Relaxed surfaces of TiHfZn2Pt4 (P4/mmm)

Miller indices refer to the conventional cell with roughly a = 4.0 Å, c = 7.6 Å. A slab's termination, or an adsorbate's site, needn't be the most stable one. Unless it was free, the lattice is the bulk crystal's, which may come from another functional.

A (112) slab (5 Hf, 20 Pt, 5 Ti and 10 Zn atoms), relaxed in r2SCAN:
40
Lattice="5.672 0 0 0 9.4779 0 0 0 24.1524" pbc="T T F"
Pt 1.377 1.604 7.328
Pt 4.295 1.604 7.328
Zn 0 8.702 7.374
Zn 0 4.055 7.454
Hf 2.836 3.992 7.6
Pt 1.392 6.41 7.621
Pt 4.28 6.41 7.621
Ti 2.836 8.792 7.66
Hf 0 1.407 9.601
Zn 2.836 1.477 9.622
Ti 0 6.149 9.784
Zn 2.836 6.182 9.817
Pt 1.406 8.51 9.807
Pt 4.266 8.51 9.807
Pt 1.407 3.855 9.875
Pt 4.265 3.855 9.875
Pt 1.411 2.056 12.061
Pt 4.261 2.056 12.061
Zn 0 4.386 12.076
Ti 2.836 4.386 12.076
Pt 1.411 6.717 12.091
Pt 4.261 6.717 12.091
Zn 0 9.125 12.076
Hf 2.836 9.125 12.076
Pt 1.406 0.263 14.345
Pt 4.266 0.263 14.345
Zn 2.836 2.591 14.335
Pt 1.407 4.917 14.277
Pt 4.265 4.917 14.277
Ti 0 2.624 14.369
Zn 2.836 7.295 14.53
Hf 0 7.365 14.551
Pt 1.392 2.363 16.531
Pt 4.28 2.363 16.531
Ti 2.836 9.458 16.492
Hf 2.836 4.78 16.552
Zn 0 4.718 16.698
Zn 0 0.07 16.778
Pt 1.377 7.169 16.825
Pt 4.295 7.169 16.825

A (113) slab (12 Hf, 48 Pt, 12 Ti and 24 Zn atoms), relaxed in r2SCAN:
96
Lattice="5.672 0 0 0 22.8074 0 0 0 26.3303" pbc="T T F"
Pt 1.533 3.376 7.201
Pt 4.139 3.376 7.201
Zn 2.836 0.912 7.599
Zn 2.836 5.667 7.856
Pt 1.408 14.432 7.947
Pt 4.264 14.432 7.947
Ti 0 1.605 8.094
Zn 0 16.622 8.209
Hf 0 5.022 8.618
Hf 2.836 16.534 8.613
Pt 1.368 18.822 9.055
Pt 4.304 18.822 9.055
Zn 0 21.047 9.092
Pt 1.431 7.377 9.188
Pt 4.241 7.377 9.188
Zn 2.836 9.577 9.22
Ti 2.836 20.948 9.449
Ti 0 9.535 9.546
Hf 2.836 2.908 9.58
Pt 1.422 0.363 9.826
Pt 4.25 0.363 9.826
Pt 1.436 11.746 9.825
Pt 4.236 11.746 9.825
Hf 0 14.086 10.134
Zn 2.836 14.007 10.153
Zn 0 2.698 10.522
Pt 1.462 4.938 10.899
Pt 4.21 4.938 10.899
Pt 1.409 16.403 10.901
Pt 4.263 16.403 10.901
Ti 0 18.659 11.242
Zn 2.836 18.658 11.282
Zn 0 7.186 11.383
Ti 2.836 7.224 11.366
Pt 1.397 20.91 11.678
Pt 4.275 20.91 11.678
Pt 1.43 9.467 11.765
Pt 4.242 9.467 11.765
Zn 2.836 0.582 12.06
Zn 0 11.846 12.118
Hf 2.836 11.848 12.161
Hf 0 0.411 12.316
Pt 1.415 14.193 12.641
Pt 4.256 14.193 12.641
Pt 1.45 2.773 12.754
Pt 4.222 2.773 12.754
Ti 0 5.02 13.168
Zn 2.836 5.053 13.173
Zn 0 16.463 13.157
Ti 2.836 16.496 13.163
Pt 1.386 18.743 13.576
Pt 4.286 18.743 13.576
Pt 1.421 7.323 13.69
Pt 4.251 7.323 13.69
Hf 2.836 21.105 14.014
Hf 0 9.668 14.169
Zn 2.836 9.67 14.213
Zn 0 20.934 14.27
Pt 1.406 12.049 14.565
Pt 4.266 12.049 14.565
Pt 1.439 0.606 14.653
Pt 4.233 0.606 14.653
Zn 2.836 14.33 14.947
Zn 0 2.858 15.048
Ti 0 14.292 14.964
Ti 2.836 2.857 15.088
Pt 1.427 5.113 15.429
Pt 4.245 5.113 15.429
Pt 1.374 16.578 15.432
Pt 4.298 16.578 15.432
Zn 2.836 18.818 15.809
Hf 2.836 7.43 16.197
Zn 0 7.508 16.177
Pt 1.4 9.77 16.505
Pt 4.272 9.77 16.505
Pt 1.414 21.153 16.505
Pt 4.258 21.153 16.505
Ti 2.836 11.981 16.785
Hf 0 18.608 16.751
Ti 0 0.568 16.881
Zn 0 11.939 17.111
Pt 1.405 14.139 17.142
Pt 4.267 14.139 17.142
Zn 2.836 0.469 17.238
Pt 1.468 2.694 17.275
Pt 4.204 2.694 17.275
Hf 0 4.982 17.717
Hf 2.836 16.494 17.712
Zn 2.836 4.894 18.121
Ti 2.836 19.91 18.236
Pt 1.428 7.084 18.383
Pt 4.244 7.084 18.383
Zn 0 15.849 18.474
Zn 0 20.604 18.732
Pt 1.303 18.14 19.129
Pt 4.369 18.14 19.129

A (111) slab (8 Hf, 32 Pt, 8 Ti and 16 Zn atoms), relaxed in r2SCAN:
64
Lattice="5.672 0 0 0 16.2113 0 0 0 25.627" pbc="T T F"
Zn 0 3.508 7.494
Hf 2.836 3.514 7.62
Pt 1.398 1.373 8.24
Pt 4.274 1.373 8.24
Pt 1.445 9.257 8.257
Pt 4.227 9.257 8.257
Zn 0 11.335 8.547
Zn 2.836 7.073 8.6
Zn 0 15.302 8.613
Ti 0 7.225 8.923
Ti 2.836 15.364 8.925
Pt 1.417 4.964 9.387
Pt 4.255 4.964 9.387
Pt 1.415 13.251 9.504
Pt 4.257 13.251 9.504
Hf 2.836 10.814 10.015
Hf 0 2.621 10.179
Zn 2.836 2.543 10.273
Pt 1.44 8.298 10.848
Pt 4.232 8.298 10.848
Pt 1.404 0.258 10.883
Pt 4.268 0.258 10.883
Ti 2.836 6.093 11.441
Ti 0 14.24 11.44
Zn 0 6.097 11.481
Zn 2.836 14.25 11.53
Pt 1.416 12.026 12.104
Pt 4.256 12.026 12.104
Pt 1.419 3.916 12.152
Pt 4.253 3.916 12.152
Hf 0 9.745 12.65
Zn 2.836 9.73 12.712
Zn 0 1.52 12.915
Hf 2.836 1.505 12.977
Pt 1.417 7.334 13.474
Pt 4.255 7.334 13.474
Pt 1.42 15.436 13.523
Pt 4.252 15.436 13.523
Zn 2.836 5.153 14.146
Zn 0 13.212 14.097
Ti 0 5.157 14.186
Ti 2.836 13.221 14.187
Pt 1.432 10.992 14.744
Pt 4.24 10.992 14.744
Pt 1.396 2.952 14.779
Pt 4.276 2.952 14.779
Hf 2.836 8.629 15.448
Zn 0 8.707 15.354
Hf 0 0.436 15.612
Pt 1.421 14.211 16.123
Pt 4.251 14.211 16.123
Pt 1.419 6.286 16.24
Pt 4.253 6.286 16.24
Ti 2.836 4.025 16.704
Ti 0 12.097 16.702
Zn 0 4.177 17.027
Zn 2.836 12.159 17.014
Zn 2.836 16.127 17.08
Pt 1.391 1.993 17.37
Pt 4.28 1.993 17.37
Pt 1.438 9.877 17.387
Pt 4.234 9.877 17.387
Hf 0 7.736 18.007
Zn 2.836 7.742 18.133
